Relaxed structures: amorphous Si36Al33Sr31 oxynitride with 42% N

A learned potential made each cell by melting and quenching, and DFT then relaxed it at 0 K.

A cell of the glass, with its volume free (Al14N22O31Si15Sr13), relaxed in r2SCAN+rVV10:
95
Lattice="10.8901 0 0 0 10.8901 0 0 0 10.8901" pbc="T T T"
Sr 2.063 0.626 0.171
O 6.83 0.516 0.258
O 7.978 3.47 0.305
Si 10.659 9.6 0.403
Sr 2.44 4.178 0.484
Si 4.594 7.151 0.45
Sr 9.191 1.411 1.045
N 10.177 8.144 1.2
O 4.347 0.307 1.326
O 5.133 8.608 1.254
O 0.104 10.776 1.415
N 3.604 6.229 1.462
Sr 5.947 2.329 1.625
Sr 7.731 5.355 1.872
N 7.496 7.852 2.056
N 2.345 1.667 2.416
Sr 1.712 7.999 2.624
Si 9.082 8.05 2.629
Si 6.06 8.408 2.71
Si 3.656 0.651 2.792
Al 4.621 5.66 2.816
O 5.781 4.39 2.927
O 8.259 1.386 3.241
O 3.216 9.991 3.326
O 9.08 9.466 3.398
N 9.41 6.657 3.622
N 5.337 7.176 3.708
O 6.305 9.761 3.709
N 4.741 1.397 3.867
Al 1.682 1.929 4.037
Al 8.061 10.737 4.059
O 1.388 3.657 4.184
O 3.572 5.341 4.341
N 1.107 6.282 4.811
Al 5.411 0.091 4.918
Sr 9.579 2.491 4.946
Si 2.034 4.913 4.94
Si 10.306 6.245 4.987
Al 2.944 9.554 5.009
Si 4.41 6.753 5.112
Sr 5.363 3.444 5.236
N 1.149 9.25 5.222
N 0.857 1.13 5.435
Sr 7.388 6.953 5.37
O 9.446 10.689 5.518
N 3.337 7.864 5.603
O 9.697 4.855 5.729
N 6.972 0.37 5.84
Si 0.193 10.476 5.814
O 4.058 10.499 6.004
Al 1.505 7.657 6.104
O 5.328 5.975 6.191
O 10.205 7.316 6.256
N 7.695 3.325 6.541
O 2.385 4.5 6.47
Al 8.231 10.237 6.749
Al 7.324 1.709 7.183
Si 8.769 4.478 7.21
O 7.966 8.598 7.174
Sr 2.331 0.978 7.506
N 10.874 10.034 7.637
N 8.055 5.904 7.745
Al 9.127 7.334 7.65
N 4.122 2.888 7.752
Si 2.944 4.07 7.934
N 1.775 7.79 7.941
Sr 4.461 8.987 7.945
N 8.481 0.535 8.165
N 9.754 3.849 8.499
O 6.291 1.698 8.668
Si 0.631 8.774 8.671
Si 10.04 0.175 8.785
O 1.686 3.44 8.796
Sr 5.924 4.886 8.816
O 3.375 5.379 8.805
Si 4.668 1.972 9.139
O 10.13 7.754 9.059
N 0.251 1.331 9.196
Si 0.143 2.984 9.191
Al 2.447 6.819 9.343
N 4.044 0.413 9.43
Al 7.164 0.283 9.453
O 6.217 9.658 9.51
O 3.793 7.757 10.041
N 1.041 9.241 10.24
O 9.449 10.239 10.203
Al 9.234 4.25 10.279
O 4.613 2.995 10.427
O 1.262 6.206 10.496
Sr 7.707 8.021 10.467
Al 10.598 6.934 10.688
O 10.816 3.451 10.791
O 9.212 5.894 10.825
O 5.936 6.385 10.799
Al 5.184 10.514 10.837

A cell of the glass, with its volume free (Al15N25O33Si17Sr14), relaxed in r2SCAN+rVV10:
104
Lattice="11.2049 0 0 0 11.2049 0 0 0 11.2049" pbc="T T T"
O 3.801 3.987 0.048
Al 7.832 4.813 0.092
O 10.628 2.182 0.228
Al 0.477 6.265 0.173
Si 10.133 3.714 0.319
N 6.6 3.541 0.499
Si 5.003 2.914 0.61
O 0.485 4.405 0.66
Al 3.304 5.497 0.854
O 4.788 6.33 0.935
Sr 8.843 8.056 1.129
O 6.343 11.099 1.173
O 1.378 9.404 1.267
Al 8.307 0.114 1.388
N 10.434 11.13 1.425
N 9.045 4.276 1.533
O 10.847 6.588 1.68
O 6.233 8.176 1.985
Al 7.57 3.187 2.111
O 8.312 1.642 2.245
O 4.77 2.46 2.183
Si 0.322 10.167 2.218
Sr 3.418 10.44 2.22
O 1.575 2.566 2.278
Si 4.947 7.247 2.283
Si 1.246 4.129 2.351
N 2.58 5.179 2.482
O 3.581 8.065 2.552
Al 6.418 9.818 2.573
N 8.174 9.966 2.581
Al 9.862 5.48 2.669
O 10.644 8.991 2.996
Sr 10.553 1.762 3.096
Sr 1.384 7.555 3.155
N 0.005 4.474 3.472
N 8.547 6.444 3.497
N 1.159 10.989 3.513
N 5.137 6.193 3.711
N 6.942 3.684 3.756
Al 5.313 2.815 3.857
Si 3.6 5.314 3.934
Al 9.275 9.634 3.899
N 5.244 10.072 3.911
Al 6.951 5.469 4.089
O 3.979 3.83 4.47
Sr 2.527 1.873 4.764
N 2.344 5.898 5.038
Si 0.526 10.551 5.031
Al 0.598 5.073 5.074
Si 8.915 6.951 5.093
N 10.037 10.978 5.15
N 5.255 1.517 5.194
Si 5.694 11.074 5.172
O 0.768 8.935 5.353
O 7.4 10.981 5.369
O 10.597 6.506 5.463
N 8.789 8.647 5.478
Sr 7.784 2.227 5.672
Sr 5.978 8.057 5.715
N 7.641 6.03 5.855
O 0.946 3.605 6.024
O 1.466 0.093 6.162
Si 8.719 10.348 6.21
Sr 2.986 9.239 6.445
O 5.14 10.309 6.535
Al 0.066 7.854 6.57
Si 2.712 6.188 6.675
O 4.131 6.89 6.959
O 1.55 7.173 7.234
Si 8.019 5.458 7.42
Si 1.454 3.595 7.616
N 8.385 3.77 7.634
O 2.599 4.842 7.663
N 8.679 11.032 7.725
Sr 11.01 0.813 7.799
Sr 4.315 0.844 7.992
O 2.314 2.27 8.002
O 10.776 8.75 7.967
N 9.522 6.038 8.077
O 6.82 6.062 8.473
N 0.112 3.625 8.609
Si 9.793 4.372 8.584
O 3.354 9.732 8.677
Al 9.808 7.651 8.949
Sr 4.342 5.772 9.28
Al 7.971 10.324 9.276
N 8.211 8.469 9.421
N 6.146 10.766 9.538
Sr 7.479 2.149 9.589
Si 7.044 7.295 9.628
O 5.499 7.85 9.638
Al 4.806 9.444 9.591
Sr 1.427 9.103 10.047
O 0.408 0.235 10.07
N 9.225 4.196 10.208
O 10.811 7.342 10.358
Sr 1.916 2.322 10.632
N 8.742 0.22 10.668
N 4.753 1.623 10.727
Si 5.432 0.093 11.013
O 2.184 6.352 10.99
O 7.415 6.449 10.982
Si 10.366 0.528 11.083
O 4.252 10.12 11.176

A cell of the glass, with its volume free (Al15N23O32Si15Sr14), relaxed in r2SCAN+rVV10:
99
Lattice="11.2811 0 0 0 11.2811 0 0 0 11.2811" pbc="T T T"
N 7.977 1.244 0.129
O 11.057 2.839 0.146
Sr 10.162 5.292 0.056
Si 3.651 7.658 0.136
O 9.638 9.192 0.124
Sr 2.331 4.87 0.209
Sr 6.586 5.631 0.213
N 5.747 3.223 0.413
N 3.404 1.677 0.507
Sr 0.617 8.571 0.485
N 5.114 8.241 0.647
N 6.641 10.203 1.044
O 2.715 7.029 1.286
N 7.899 7.47 1.435
Sr 3.868 10.64 1.353
Si 7.399 0.349 1.464
Al 0.153 2.809 1.924
Al 6.468 8.522 1.871
Si 3 2.193 2.14
Si 5.851 2.862 2.122
O 11.009 6.969 2.128
N 1.848 3.426 2.207
O 6.221 1.233 2.275
N 10.268 4.135 2.323
O 8.556 0.059 2.572
O 0.957 9.741 2.67
O 4.383 2.919 2.811
N 6.876 3.883 2.948
Sr 9.561 8.928 2.997
N 2.81 0.772 3.069
N 11.243 1.399 3.138
Al 8.697 3.938 3.125
Al 10.563 5.688 3.231
Al 1.203 0.039 3.434
O 5.676 8.937 3.369
Sr 1.809 7.561 3.48
Al 9.576 1.029 3.638
O 8.916 5.558 3.9
O 8.615 2.458 4.281
Sr 4.551 0.676 4.741
Sr 1.236 3.191 4.741
O 0.288 5.891 4.691
O 7.727 7.828 4.655
Al 6.939 3.371 4.778
Si 6.201 8.343 4.767
O 9.76 10.924 4.801
Al 8.069 6.184 5.285
O 5.332 7.12 5.329
O 2.794 8.146 5.581
O 6.083 2.209 5.709
N 1.27 10.859 5.733
O 7.161 4.754 5.833
N 11.107 8.647 5.802
O 6.07 9.63 5.808
Si 10.86 10.335 5.882
O 3.021 2.099 6.037
Al 10.881 6.828 6.089
Sr 7.865 0.67 6.245
Al 1.576 9.059 6.408
O 9.287 6.303 6.523
Al 4.047 7.368 6.466
Al 2.212 0.801 6.904
O 9.499 2.275 7.141
O 10.203 11 7.284
Sr 4.516 3.43 7.392
O 3.904 5.899 7.453
O 0.568 6.318 7.489
Si 6.124 9.356 7.474
O 0.823 1.668 7.606
O 7.461 8.334 7.629
Si 10.529 1.295 7.91
Sr 8.606 4.436 7.888
N 4.709 8.44 7.971
N 6.425 10.918 8.037
N 3.429 0.113 8.208
N 1.802 8.687 8.246
Si 1.147 7.216 8.661
Al 4.752 6.697 8.758
Si 5.1 0.267 8.929
O 6.446 6.216 8.922
Si 7.555 7.456 9.035
Al 3.374 9.57 9.02
N 10.332 1.109 9.537
Sr 8.763 10.559 9.52
N 5.605 1.834 9.603
O 3.466 3.468 9.792
Sr 1.495 1.601 10.03
N 8.857 6.866 9.956
O 0.922 6.586 10.114
N 8.247 3.555 10.239
N 7.176 8.677 10.178
N 4.78 10.404 10.158
O 3.999 6.451 10.325
Si 6.992 2.463 10.646
Al 9.52 2.197 10.709
Si 4.42 2.52 10.738
O 2.801 8.873 10.701
Si 5.909 9.477 10.957
Si 8.49 8.049 11.24

A cell of the glass, with its volume free (Al14N24O33Si17Sr14), relaxed in r2SCAN+rVV10:
102
Lattice="11.1415 0 0 0 11.1415 0 0 0 11.1415" pbc="T T T"
O 5.223 7.101 0.164
O 1.194 10.648 0.211
O 2.928 8.224 0.545
Si 10.813 9.853 0.522
Sr 3.256 3.639 0.721
O 1.444 6.268 0.654
Al 10.898 6.719 0.8
N 9.704 10.859 1.229
N 5.038 10.889 1.259
N 5.907 4.602 1.438
O 10.841 8.391 1.38
Sr 9.717 1.991 1.658
Si 5.37 6.31 1.656
Si 2.463 7.088 1.673
O 0.968 3.155 1.834
Sr 8.311 5.355 1.995
N 3.717 5.976 1.97
Sr 7.748 9.469 2.048
Sr 2.731 10.18 1.967
O 10.659 5.47 2.117
O 4.863 2.226 2.621
N 6.526 7.094 2.58
Si 5.306 0.516 2.735
Si 0.435 4.317 2.858
Si 5.746 3.617 2.972
N 2.165 7.882 3.109
N 6.912 0.363 3.17
N 7.322 3.154 3.586
Al 3.356 5.444 3.677
O 10.499 3.517 3.854
N 1.682 4.685 3.91
Sr 10.477 9.917 3.978
N 4.303 11.051 3.998
Si 7.696 1.456 4.106
N 4.859 4.497 4.13
N 9.377 1.19 4.204
Si 7.202 7.26 4.164
O 1.656 10.866 4.15
Sr 2.061 2.121 4.277
O 8.207 5.88 4.392
N 8.217 8.57 4.421
Si 2.19 7.764 4.791
Al 7.835 4.293 4.991
Si 3.035 10.588 5.018
Si 10.065 2.442 5.061
O 5.98 7.167 5.315
N 3.033 6.285 5.388
O 0.64 8.038 5.369
Sr 6.342 9.919 5.473
O 7.088 1.301 5.683
Si 1.874 4.939 5.672
Al 5.106 5.654 5.685
N 2.917 9.006 5.791
Sr 4.944 2.48 6.056
N 9.006 3.39 6.094
O 2.791 3.618 6.084
O 6.599 4.596 6.126
Sr 9.593 7.153 6.188
O 3.111 0.581 6.265
N 0.096 2.109 6.316
O 11.005 10.42 6.542
N 0.584 5.083 6.723
Al 0.989 9.077 6.913
Al 7.957 2.067 7.048
Al 10.493 3.861 7.145
Si 10.763 0.722 7.253
O 4.887 5.262 7.454
O 4.885 9.796 7.524
O 9.164 0.921 7.634
Al 3.569 8.6 7.668
Al 6.586 4.527 7.94
O 0.155 7.835 7.927
Al 3.614 11.022 7.852
Sr 2.014 2.674 8.142
N 6.638 2.695 8.11
O 8.604 8.473 8.241
N 2.227 9.797 8.296
O 8.067 5.476 8.425
O 4.027 1.398 8.622
O 0.454 0.775 8.685
O 10.232 4.069 8.899
Al 4.204 5.467 9.03
N 3.737 7.26 9.022
Sr 1.125 5.989 9.096
Sr 6.723 7.643 9.204
Al 10.018 8.036 9.155
Al 5.606 1.827 9.322
O 2.954 4.41 9.588
Al 1.011 10.398 9.557
Si 9.067 4.996 9.696
O 5.827 5.06 9.738
Sr 8.601 10.803 9.691
O 6.255 0.338 9.894
N 10.645 9.451 10.021
O 4.579 9.474 10.186
N 9.898 6.434 10.338
Si 4.041 7.997 10.535
O 5.491 2.773 10.796
N 8.145 4.143 10.88
O 7.02 9.362 10.941
Si 6.45 4.079 10.975
Si 5.725 10.375 10.976

A cell of the glass, with its volume free (Al15N23O33Si16Sr13), relaxed in r2SCAN+rVV10:
100
Lattice="11.1055 0 0 0 11.1055 0 0 0 11.1055" pbc="T T T"
Sr 4.333 3.086 0.059
O 9.734 3.21 0.248
N 3.428 8.472 0.228
Si 4.869 9.488 0.245
N 9.182 8.081 0.302
Si 8.168 3.778 0.431
O 1.292 3.888 0.586
Sr 5.805 6.235 0.602
Sr 2.141 6.188 0.73
Al 10.599 9.095 0.718
Si 2.029 9.289 0.653
N 2.349 10.999 0.717
O 10.078 10.74 1.1
Al 7.62 8.545 1.25
Sr 0.618 1.88 1.716
N 0.986 8.668 1.845
N 4.833 10.33 1.864
Si 3.384 0.185 2.1
O 3.57 1.807 2.06
O 7.996 3.888 2.068
N 7.633 10.208 2.145
O 4.048 6.481 2.433
O 7.341 7.171 2.358
Sr 10.153 5.009 2.488
Si 9.182 10.866 2.495
N 6.299 1.527 2.628
O 4.71 4.063 2.572
O 9.084 1.397 2.724
Si 6.207 10.928 2.834
Al 4.835 2.429 3.223
Al 7.729 2.53 3.208
Si 3.798 5.176 3.325
O 2.196 4.965 3.382
Sr 3.688 8.528 3.531
Al 0.166 8.785 3.534
N 10.191 7.28 3.629
N 2.835 10.958 3.673
O 0.142 3.308 3.773
Al 8.262 7.126 3.823
N 10.033 10.162 3.77
N 5.771 10.565 4.469
Al 1.213 4.289 4.71
Al 4.251 0.384 4.923
Sr 10.096 1.547 4.939
O 4.203 5.137 4.949
O 7.756 8.498 4.855
N 4.529 2.169 5.035
N 7.869 2.968 4.999
N 8.775 5.69 4.971
N 1.261 9.107 5.129
Si 1.946 10.672 5.13
Si 10.209 6.617 5.227
O 5.096 7.813 5.332
Al 9.211 9.415 5.279
Al 6.248 9.14 5.499
O 1.072 0.797 5.616
O 0.394 5.645 5.582
Si 7.909 4.453 5.813
Al 3.907 3.568 5.971
Al 5.155 6.237 5.991
O 2.148 3.71 6.097
O 6.517 5.239 6.211
O 3.293 10.686 6.187
O 8.812 10.826 6.249
N 10.122 8.02 6.254
Sr 6.792 1.141 6.605
Si 0.464 8.784 6.692
O 6.227 9.62 7.162
O 10.061 1.848 7.447
O 4.204 6.378 7.511
N 8.516 4.178 7.55
Sr 1.656 1.739 7.741
O 4.412 3.817 7.675
Al 9.597 0.129 7.78
Sr 1.58 5.677 7.761
N 11.054 10.151 7.832
N 1.542 8.167 7.914
Si 9.891 3.358 7.99
Sr 4.058 9.02 7.983
Si 4.654 5.183 8.569
N 0.109 3.846 8.801
Al 7.887 5.32 8.912
Sr 7.738 8.891 8.866
Si 1.079 9.477 8.881
O 8.36 0.129 8.969
O 6.164 5.521 9.032
O 8.958 6.772 8.98
O 2.31 10.558 9.086
O 2.917 1.803 9.85
O 3.753 5.213 9.93
N 4.758 10.817 10.224
Si 3.182 0.281 10.255
O 0.757 9.177 10.498
Al 11.088 4.132 10.586
Si 9.344 6.601 10.597
N 8.199 5.323 10.825
O 6.942 2.96 10.879
O 10.839 5.928 10.882
Sr 7.215 0.585 10.991
N 6.299 8.624 11.092

A cell of the glass, with its volume free (Al15N23O32Si15Sr14), relaxed in r2SCAN+rVV10:
99
Lattice="11.1434 0 0 0 11.1434 0 0 0 11.1434" pbc="T T T"
N 7.011 2.036 0.059
Al 1.121 3.489 0.065
Al 7.677 3.709 0.086
Si 3.43 2.471 0.15
O 6.247 4.684 0.331
N 4.48 1.198 0.589
Si 7.409 0.648 1.032
O 10.954 2.863 1.022
O 9.352 8.715 1.02
Al 10.057 10.385 1.02
O 3.13 8.133 1.111
N 2.628 3.509 1.218
Si 4.404 6.95 1.249
N 5.857 7.786 1.307
N 2.073 10.698 1.426
N 9.045 0.756 1.509
Si 9.625 2.337 1.777
O 8.53 3.562 1.761
Si 2.922 9.482 2.103
Si 4.789 0.497 2.176
N 6.457 0.797 2.549
N 4.547 9.977 2.55
Sr 1.474 1.592 2.562
Sr 5.996 3.396 2.647
Al 2.816 4.657 2.591
O 1.41 5.816 2.711
N 4.063 6.07 2.72
Si 5.874 8.724 2.709
Al 9.053 8.732 2.753
O 10.335 10.067 2.874
Sr 10.238 5.336 3.158
N 7.387 9.434 3.197
O 4.046 1.515 3.266
O 10.253 2.088 3.3
Al 2.478 6.975 3.512
O 2.257 8.729 3.458
Al 9.842 0.355 3.726
O 9.612 7.552 3.869
Si 6.992 10.956 3.911
N 3.181 3.818 4.198
O 5.426 7.963 4.152
O 8.313 0.537 4.529
Al 4.698 6.396 4.615
Si 3.473 2.239 4.697
O 2.038 1.461 4.817
O 7.026 3.234 4.906
O 10.764 0.209 5.213
O 6.045 10.766 5.205
O 8.691 5.179 5.259
N 2.927 6.57 5.263
Sr 0.338 8.846 5.268
N 0.325 4.576 5.382
Al 2.194 4.841 5.418
Sr 3.963 9.579 5.497
Sr 9.502 2.531 5.577
Si 7.208 4.594 5.746
N 5.966 5.775 5.849
Sr 7.831 8.06 5.868
Al 1.078 0.691 6.027
O 4.282 1.941 6.034
Al 10.149 5.507 6.263
O 10.181 7.188 6.662
N 1.927 10.449 6.692
Sr 6.436 1.464 6.814
Al 0.625 3.692 7.077
O 0.557 1.935 7.193
O 2.294 4.21 7.151
N 7.336 4.407 7.474
Si 6.28 5.809 7.637
N 10.176 4.402 7.758
O 8.62 2.111 7.872
O 3.65 8.689 7.863
O 9.389 9.223 7.893
O 6.909 7.235 8.037
Sr 2.815 6.425 8.077
Si 2.189 9.531 8.101
Sr 3.113 1.651 8.22
Si 10.434 7.96 8.168
N 0.969 8.308 8.253
Si 8.665 3.683 8.357
Sr 10.172 0.231 8.57
O 5.069 5.429 8.645
O 5.357 0.888 8.986
Al 10.273 5.25 9.519
N 10.015 7.03 9.514
N 2.523 10.464 9.478
N 8.826 4.168 9.961
O 4.106 3.319 10.08
Sr 4.585 9.352 10.118
O 0.708 4.789 10.184
Al 4.953 4.863 10.318
Sr 7.901 8.123 10.271
Si 5.875 0.97 10.504
O 1.948 1.889 10.607
N 10.988 10.624 10.704
Al 1.572 11.117 10.843
Sr 0.693 8.121 10.87
O 4.023 6.195 10.988
N 6.681 10.667 11.077
